Relaxed point defects in V2O5 (P21/m)

Each is one defect in a periodic cell, named by the atoms that it adds and removes. Nearby atoms may have rearranged, and its site needn't be the most stable one. Unless it was free, the lattice is the bulk crystal's, which may come from another functional.

F in place of one O atom (FO59V24, atomic moments summing to 1 μB), loosely relaxed in r2SCAN+rVV10:
84
Lattice="6.2269 3.5369 7.0227 6.2952 3.5369 -7.0627 0 10.6106 0" pbc="T T T"
O 6.522 4.419 -5.673
O 6.547 7.957 -5.682
O 6.52 11.495 -5.677
O 4.667 2.65 -4.917
O 4.674 6.191 -4.921
O 4.673 9.72 -4.92
V 7.506 4.42 -4.246
V 7.51 7.957 -4.23
V 7.496 11.499 -4.248
O 7.185 6.191 -3.755
O 7.19 9.725 -3.757
O 7.186 13.263 -3.756
O 5.368 4.418 -3.312
O 5.38 7.957 -3.321
O 5.378 11.493 -3.32
V 5.064 6.184 -2.841
V 5.066 9.723 -2.841
V 5.054 13.259 -2.84
O 3.499 2.64 -2.298
O 3.508 6.187 -2.302
O 9.763 6.196 -2.293
O 3.512 9.731 -2.299
O 9.774 9.723 -2.303
O 9.764 13.252 -2.291
O 7.899 7.96 -2.15
O 7.901 11.494 -2.159
O 7.9 15.03 -2.153
V 1.634 2.651 -1.531
V 1.651 6.184 -1.546
V 7.888 6.189 -1.542
V 1.646 9.728 -1.546
V 7.892 9.731 -1.547
V 7.884 13.263 -1.546
O 6.032 6.189 -1.404
O 6.034 9.734 -1.402
O 6.026 13.25 -1.402
O 2.045 2.648 -0.001
O 4.229 4.418 -0.02
O 2.034 6.195 -0.01
O 8.283 6.188 -0.007
O 10.501 7.949 -0.045
O 4.235 7.952 -0.025
O 2.038 9.724 -0.011
O 8.289 9.741 -0.013
F 4.192 11.487 -0.026
O 10.517 11.494 -0.049
O 8.276 13.254 -0.01
O 10.486 15.028 -0.04
O 6.478 4.421 1.378
O 6.477 7.957 1.38
O 6.448 11.493 1.359
V 4.62 4.427 1.516
V 4.614 7.949 1.515
V 10.889 7.954 1.492
V 10.934 11.492 1.481
V 10.884 15.028 1.494
V 4.718 11.492 1.62
O 4.632 2.642 2.148
O 4.63 6.188 2.132
O 4.631 9.733 2.148
O 9.024 7.957 2.246
O 9.031 11.493 2.229
O 2.767 4.415 2.297
O 2.755 7.964 2.276
O 2.757 11.493 2.273
O 9.024 15.031 2.25
V 7.471 4.422 2.796
V 7.472 7.957 2.793
V 7.519 11.494 2.834
O 7.144 6.188 3.287
O 7.146 9.73 3.256
O 7.145 13.257 3.255
O 5.267 11.492 3.643
O 5.337 4.415 3.745
O 5.335 7.958 3.746
V 5.027 6.186 4.215
V 5.012 9.707 4.21
V 5.011 13.275 4.208
O 7.893 11.494 4.838
O 7.86 7.963 4.887
O 7.857 15.021 4.885
O 6.01 6.186 5.649
O 6.01 9.784 5.618
O 6.008 13.201 5.619

F in place of one O atom (FO119V48, charge +1), loosely relaxed in r2SCAN+rVV10:
168
Lattice="0.0341 -10.6106 -7.0427 -0.0341 -10.6106 7.0427 -12.488 0 -7.0026" pbc="T T T"
O -12.227 -9.726 -12.659
O -9.694 -9.724 -11.765
V -11.246 -13.258 -11.222
V -11.244 -9.726 -11.228
O -11.568 -11.496 -10.74
O -11.569 -7.957 -10.743
O -7.177 -9.73 -10.396
V -7.439 -11.52 -9.818
O -8.982 -11.505 -9.273
O -8.984 -7.95 -9.28
O -10.852 -13.263 -9.14
O -10.848 -9.728 -9.143
O -10.854 -6.19 -9.144
V -4.579 -11.506 -8.553
V -10.867 -15.029 -8.528
V -10.877 -11.493 -8.523
V -10.878 -7.958 -8.528
V -10.868 -4.42 -8.529
O -6.448 -11.455 -8.409
O -6.446 -8.005 -8.421
O -10.444 -18.567 -7.008
O -8.261 -16.799 -7.018
O -10.454 -15.033 -6.999
O -8.259 -13.256 -7.023
O -10.465 -11.495 -6.994
O -4.191 -11.503 -7.018
O -8.265 -9.731 -7.028
O -2.002 -9.729 -7.043
O -10.466 -7.956 -6.999
O -4.192 -7.949 -7.023
O -8.26 -6.205 -7.033
O -10.456 -4.42 -6.999
O -12.26 -16.8 -5.616
O -6.014 -16.817 -5.634
O -12.261 -13.264 -5.615
O -6.004 -13.262 -5.636
O -12.247 -9.726 -5.63
O -6.001 -9.727 -5.646
O -12.259 -6.187 -5.622
O -6.005 -6.189 -5.644
O -12.26 -2.649 -5.61
V -7.867 -16.784 -5.484
V -7.859 -13.255 -5.491
V -1.594 -13.264 -5.504
V -7.855 -9.732 -5.498
V -1.591 -9.728 -5.513
V -7.858 -6.209 -5.502
V -7.871 -2.684 -5.484
O -7.87 -18.594 -4.858
O -7.863 -15.035 -4.88
O -1.607 -15.034 -4.895
O -7.866 -11.495 -4.875
O -1.607 -11.495 -4.894
O -7.865 -7.962 -4.882
O -1.607 -7.958 -4.899
O -7.862 -4.423 -4.885
O -7.876 -0.859 -4.863
O -3.474 -9.727 -4.751
O -9.724 -16.814 -4.722
O -3.478 -16.798 -4.75
O -9.728 -13.268 -4.723
O -3.475 -13.262 -4.742
O -9.726 -9.728 -4.725
O -9.727 -6.185 -4.73
O -3.475 -6.19 -4.749
O -9.721 -2.636 -4.72
V -11.282 -16.803 -4.184
V -5.023 -16.786 -4.207
V -11.279 -13.266 -4.181
V -5.024 -13.257 -4.203
V -11.274 -9.728 -4.184
V -5.023 -9.728 -4.211
V -11.278 -6.185 -4.189
V -5.024 -6.195 -4.21
V -5.026 -2.662 -4.203
O -5.346 -18.59 -3.75
O -11.602 -15.035 -3.701
O -5.345 -15.036 -3.726
O -11.603 -11.496 -3.704
O -5.345 -11.495 -3.72
O -11.6 -7.957 -3.708
O -5.343 -7.959 -3.726
O -11.6 -4.418 -3.703
O -5.347 -4.417 -3.73
O -7.154 -16.807 -3.273
O -0.885 -16.802 -3.3
O -7.152 -13.264 -3.273
O -0.887 -13.266 -3.294
O -7.148 -9.729 -3.282
O -0.892 -9.728 -3.296
O -7.152 -6.192 -3.278
O -0.889 -6.189 -3.297
O -7.158 -2.648 -3.272
V -7.476 -18.547 -2.786
V -7.47 -15.023 -2.788
V -1.209 -15.035 -2.813
V -7.467 -11.492 -2.792
V -1.213 -11.496 -2.813
V -7.467 -7.964 -2.799
V -1.213 -7.96 -2.821
V -7.469 -4.435 -2.789
V -1.211 -4.423 -2.813
O -2.759 -18.573 -2.279
O -9.018 -15.034 -2.251
O -2.764 -15.04 -2.274
O -2.764 -11.499 -2.273
O -9.017 -7.969 -2.257
O -2.764 -7.958 -2.28
O -9.017 -4.424 -2.252
O -2.766 -4.417 -2.275
O -9.017 -11.49 -2.248
O -4.612 -20.339 -2.146
O -4.635 -16.81 -2.129
O -10.884 -13.264 -2.102
O -4.631 -13.265 -2.119
O -10.885 -9.729 -2.106
O -4.625 -9.728 -2.128
O -10.881 -6.189 -2.106
O -4.631 -6.19 -2.126
O -4.638 -2.646 -2.124
V -4.612 -18.558 -1.516
V -4.631 -15.025 -1.507
V -10.891 -11.493 -1.487
V -4.633 -11.492 -1.507
V -10.89 -7.954 -1.495
V -4.631 -7.962 -1.515
V -4.63 -4.429 -1.508
O -0.226 -18.571 -1.388
O -6.487 -15.042 -1.36
O -0.23 -15.037 -1.379
O -6.492 -11.488 -1.356
O -0.236 -11.496 -1.375
O -6.492 -7.969 -1.364
O -0.238 -7.961 -1.381
O -6.488 -4.418 -1.361
O -0.233 -4.421 -1.379
O -2.034 -16.802 0
O -4.232 -15.03 0.025
O -8.297 -13.289 0.026
O -2.037 -13.265 0.008
O -10.477 -11.486 0.042
O -4.237 -11.484 0.027
F -8.34 -9.722 0.037
O -2.036 -9.729 0.006
O -4.238 -7.968 0.019
O -2.036 -6.191 0
O -4.232 -4.425 0.024
O -2.035 -2.654 0.008
O -6.053 -13.24 1.413
O -6.08 -9.728 1.391
V -1.625 -16.802 1.531
V -1.622 -13.265 1.536
V -1.595 -9.728 1.528
V -1.621 -6.191 1.529
V -7.792 -9.736 1.669
O -1.644 -15.032 2.148
O -1.642 -11.492 2.147
O -1.641 -7.961 2.143
O -3.516 -13.263 2.297
O -3.513 -9.727 2.299
V -5.019 -9.726 2.905
O -5.385 -11.474 3.299
O -0.923 -13.264 3.746
O -0.92 -9.728 3.74
V -1.238 -11.497 4.232
V -1.237 -7.959 4.224
O -2.795 -11.495 4.77
O -0.263 -11.499 5.661

F in place of one O atom (FO59V24, charge +1), loosely relaxed in HSE06:
84
Lattice="6.2269 3.5369 7.0227 6.2952 3.5369 -7.0627 0 10.6106 0" pbc="T T T"
O 6.528 4.423 -5.66
O 6.564 7.959 -5.657
O 6.54 11.492 -5.65
O 4.654 2.649 -4.905
O 4.659 6.193 -4.903
O 4.662 9.723 -4.901
V 7.51 4.42 -4.234
V 7.528 7.955 -4.218
V 7.514 11.5 -4.237
O 7.195 6.198 -3.757
O 7.212 9.724 -3.763
O 7.194 13.257 -3.76
O 5.339 4.419 -3.309
O 5.355 7.959 -3.318
O 5.356 11.491 -3.318
V 5.049 6.186 -2.843
V 5.051 9.727 -2.84
V 5.042 13.261 -2.844
O 3.507 2.642 -2.306
O 3.514 6.189 -2.301
O 9.781 6.195 -2.291
O 3.519 9.73 -2.294
O 9.796 9.725 -2.303
O 9.783 13.253 -2.29
O 7.898 7.96 -2.166
O 7.897 11.493 -2.173
O 7.895 15.03 -2.163
V 1.634 2.654 -1.572
V 1.646 6.169 -1.571
V 7.865 6.188 -1.571
V 1.642 9.747 -1.568
V 7.872 9.732 -1.577
V 7.861 13.264 -1.575
O 6.019 6.19 -1.429
O 6.024 9.731 -1.428
O 6.014 13.252 -1.429
O 2.026 2.657 -0.065
O 2.02 6.178 -0.06
O 8.259 6.192 -0.062
O 2.018 9.741 -0.058
O 8.268 9.749 -0.068
O 8.256 13.25 -0.065
O 4.228 4.41 0.032
O 4.225 7.939 0.027
O 10.515 7.952 0.012
F 4.174 11.5 0.041
O 10.533 11.493 0.024
O 10.514 15.024 0.019
O 6.441 11.494 1.349
O 6.471 4.406 1.38
O 6.466 7.975 1.379
V 4.633 4.418 1.538
V 4.621 7.934 1.535
V 10.932 7.956 1.517
V 10.979 11.492 1.52
V 10.923 15.029 1.525
V 4.801 11.482 1.641
O 4.62 2.624 2.148
O 4.62 6.186 2.115
O 4.616 9.755 2.138
O 8.981 7.956 2.236
O 8.984 15.034 2.242
O 2.761 4.41 2.302
O 2.752 7.973 2.284
O 2.722 11.498 2.29
O 9 11.497 2.267
V 7.467 4.432 2.783
V 7.464 7.949 2.777
V 7.542 11.495 2.905
O 7.164 9.75 3.234
O 7.166 13.24 3.232
O 7.159 6.19 3.256
O 5.263 11.493 3.632
O 5.316 4.416 3.725
O 5.313 7.962 3.723
V 5.02 6.19 4.214
V 5 9.703 4.21
V 4.997 13.284 4.207
O 7.889 11.494 4.831
O 7.855 7.966 4.851
O 7.85 15.023 4.851
O 6.008 6.19 5.608
O 6.008 9.77 5.585
O 6.007 13.214 5.582

F in place of one O atom (FO59V24, atomic moments summing to 1 μB), relaxed in HSE06:
84
Lattice="6.2269 3.5369 7.0227 6.2952 3.5369 -7.0627 0 10.6106 0" pbc="T T T"
O 6.512 4.419 -5.658
O 6.528 7.961 -5.658
O 6.518 11.494 -5.651
O 4.658 2.651 -4.905
O 4.659 6.188 -4.914
O 4.658 9.725 -4.909
V 7.494 4.419 -4.254
V 7.5 7.96 -4.238
V 7.494 11.494 -4.243
O 7.199 6.189 -3.774
O 7.187 9.725 -3.76
O 7.2 13.263 -3.77
O 5.358 4.419 -3.318
O 5.362 7.956 -3.321
O 5.359 11.494 -3.311
V 5.057 6.188 -2.846
V 5.06 9.724 -2.839
V 5.05 13.262 -2.839
O 3.525 2.649 -2.293
O 3.531 6.191 -2.3
O 9.783 6.195 -2.313
O 3.532 9.721 -2.298
O 9.793 9.723 -2.291
O 9.781 13.253 -2.312
O 7.9 7.958 -2.176
O 7.897 11.493 -2.17
O 7.904 15.031 -2.184
V 1.621 2.654 -1.551
V 1.628 6.199 -1.584
V 7.88 6.189 -1.587
V 1.632 9.72 -1.582
V 7.877 9.728 -1.578
V 7.877 13.266 -1.585
O 6.034 6.186 -1.435
O 6.031 9.72 -1.423
O 6.031 13.265 -1.43
O 2.014 6.216 -0.071
O 8.276 6.189 -0.078
O 2.017 9.706 -0.069
O 8.276 9.727 -0.069
O 8.275 13.273 -0.076
O 2.039 2.656 -0.047
O 4.247 4.423 0.048
O 10.497 7.946 0.012
O 4.25 7.953 0.047
F 4.234 11.479 -0.026
O 10.518 11.497 0.004
O 10.498 15.028 0.017
O 6.494 4.448 1.407
O 6.491 7.931 1.409
O 6.501 11.496 1.371
V 10.89 7.954 1.523
V 10.916 11.494 1.514
V 10.894 15.028 1.527
V 4.639 4.429 1.559
V 4.632 7.947 1.561
V 4.647 11.494 1.651
O 4.628 2.689 2.159
O 4.621 6.189 2.169
O 4.627 9.687 2.161
O 2.719 11.494 2.241
O 9.009 11.495 2.233
O 2.73 4.439 2.282
O 2.724 7.942 2.277
O 9.002 7.953 2.258
O 9.004 15.037 2.261
V 7.476 4.423 2.807
V 7.475 7.955 2.805
V 7.481 11.494 2.765
O 7.173 6.189 3.307
O 7.17 9.723 3.265
O 7.17 13.266 3.265
O 5.252 11.493 3.62
O 5.332 4.427 3.76
O 5.331 7.948 3.763
V 5.024 6.187 4.233
V 5.009 9.705 4.197
V 5.011 13.282 4.197
O 7.874 11.495 4.832
O 7.864 7.965 4.884
O 7.866 15.023 4.883
O 6.01 6.185 5.646
O 5.995 9.78 5.589
O 5.997 13.21 5.589
